Relaxed surfaces of Ba2Sr2O7 (Pmma)

Miller indices refer to the conventional cell with roughly a = 16.4 Å, b = 5.2 Å, c = 4.3 Å. A slab's termination, or an adsorbate's site, needn't be the most stable one. Unless it was free, the lattice is the bulk crystal's, which may come from another functional.

A (010) slab (12 Ba, 42 O and 12 Sr atoms), relaxed in r2SCAN+rVV10 with the first 22 atoms held:
66
Lattice="4.3278 0 0 0 16.5179 0 0 0 28.6054" pbc="T T F"
Ba 0 0 13.022
O 2.226 1.59 13.022
O 1.072 2.511 13.022
Ba 3.374 4.129 13.022
O 1.072 5.748 13.022
O 2.226 6.669 13.022
Ba 0 8.259 13.022
O 2.102 9.849 13.022
O 3.256 10.77 13.022
Ba 0.954 12.388 13.022
O 3.256 14.007 13.022
O 2.102 14.928 13.022
O 3.84 0.562 15.583
Sr 1.73 2.01 15.583
O 2.812 4.129 15.583
Sr 1.73 6.249 15.583
O 3.84 7.697 15.583
O 0.488 8.821 15.583
Sr 2.598 10.269 15.583
O 1.516 12.388 15.583
Sr 2.598 14.508 15.583
O 0.488 15.955 15.583
Ba 0 0 7.864
Ba 0 8.259 7.864
O 2.183 1.592 8.015
Ba 3.244 4.129 7.979
O 2.183 6.667 8.015
O 2.145 9.851 8.015
Ba 1.084 12.388 7.979
O 2.145 14.926 8.015
O 1.019 2.512 8.061
O 1.019 5.747 8.061
O 3.309 10.77 8.061
O 3.309 14.006 8.061
O 3.82 0.543 10.425
O 2.874 4.129 10.433
O 3.82 7.716 10.425
O 0.508 8.802 10.425
O 1.454 12.388 10.433
O 0.508 15.975 10.425
Sr 1.705 1.996 10.471
Sr 1.705 6.263 10.471
Sr 2.623 10.255 10.471
Sr 2.623 14.522 10.471
O 2.231 1.58 18.143
O 1.062 2.48 18.112
O 1.062 5.779 18.112
O 2.231 6.679 18.143
O 2.097 9.839 18.143
O 3.266 10.739 18.112
O 3.266 14.038 18.112
O 2.097 14.938 18.143
Ba 0 0 18.16
Ba 3.376 4.129 18.153
Ba 0 8.259 18.16
Ba 0.952 12.388 18.153
Sr 1.741 1.957 20.608
O 2.547 4.129 20.572
Sr 1.741 6.302 20.608
Sr 2.587 10.216 20.608
O 1.781 12.388 20.572
Sr 2.587 14.561 20.608
O 3.842 0.565 20.775
O 3.842 7.694 20.775
O 0.486 8.824 20.775
O 0.486 15.953 20.775

A (010) slab (16 Ba, 56 O and 16 Sr atoms), relaxed in r2SCAN+rVV10 with the first 22 atoms held:
88
Lattice="4.3278 0 0 0 16.5179 0 0 0 33.7275" pbc="T T F"
O 3.84 0.562 15.583
Sr 1.73 2.01 15.583
O 2.812 4.129 15.583
Sr 1.73 6.249 15.583
O 3.84 7.697 15.583
O 0.488 8.821 15.583
Sr 2.598 10.269 15.583
O 1.516 12.388 15.583
Sr 2.598 14.508 15.583
O 0.488 15.955 15.583
Ba 0 0 18.144
O 2.226 1.59 18.144
O 1.072 2.511 18.144
Ba 3.374 4.129 18.144
O 1.072 5.748 18.144
O 2.226 6.669 18.144
Ba 0 8.259 18.144
O 2.102 9.849 18.144
O 3.256 10.77 18.144
Ba 0.954 12.388 18.144
O 3.256 14.007 18.144
O 2.102 14.928 18.144
Ba 0 0 7.863
Ba 0 8.259 7.863
O 2.182 1.593 8.018
Ba 3.241 4.129 7.981
O 2.182 6.666 8.018
O 2.146 9.852 8.018
Ba 1.087 12.388 7.981
O 2.146 14.925 8.018
O 1.017 2.511 8.066
O 1.017 5.748 8.066
O 3.311 10.77 8.066
O 3.311 14.007 8.066
O 3.818 0.542 10.422
O 2.868 4.129 10.434
O 3.818 7.717 10.422
O 0.51 8.801 10.422
O 1.46 12.388 10.434
O 0.51 15.976 10.422
Sr 1.705 1.996 10.476
Sr 1.705 6.262 10.476
Sr 2.623 10.255 10.476
Sr 2.623 14.521 10.476
Ba 0 0 13.012
O 2.225 1.589 13.043
O 1.072 2.511 13.028
Ba 3.371 4.129 13.023
O 1.072 5.748 13.028
O 2.225 6.67 13.043
Ba 0 8.259 13.012
O 2.102 9.848 13.043
O 3.256 10.77 13.028
Ba 0.957 12.388 13.023
O 3.256 14.006 13.028
O 2.102 14.929 13.043
O 3.833 0.556 20.715
Sr 1.727 2.004 20.699
O 2.794 4.129 20.7
Sr 1.727 6.254 20.699
O 3.833 7.703 20.715
O 0.495 8.815 20.715
Sr 2.601 10.263 20.699
O 1.534 12.388 20.7
Sr 2.601 14.513 20.699
O 0.495 15.962 20.715
O 1.06 2.481 23.229
O 1.06 5.778 23.229
O 3.268 10.74 23.229
O 3.268 14.037 23.229
Ba 0 0 23.29
O 2.23 1.581 23.259
Ba 3.373 4.129 23.264
O 2.23 6.677 23.259
Ba 0 8.259 23.29
O 2.098 9.84 23.259
Ba 0.955 12.388 23.264
O 2.098 14.936 23.259
Sr 1.745 1.961 25.729
O 2.557 4.129 25.692
Sr 1.745 6.298 25.729
Sr 2.583 10.22 25.729
O 1.771 12.388 25.692
Sr 2.583 14.557 25.729
O 3.845 0.568 25.901
O 3.845 7.691 25.901
O 0.483 8.827 25.901
O 0.483 15.95 25.901
